Relaxed structures from a DFT study of V3B2 (P4/mbm)

They can include metastable forms and reference structures, such as a clean host or a free molecule. Learned potentials proposed many of the starting structures, and made any amorphous part.

A crystal (V3B2), relaxed in rev-vdW-DF2:
{"group": "P4/mbm", "cell": {"a": 5.704, "c": 3.004}, "sites": [["B", "4g", 0.1106, 0.3894, 0], ["V", "2a", 0, 0, 0], ["V", "4h", 0.1789, 0.6789, 0.5]]}
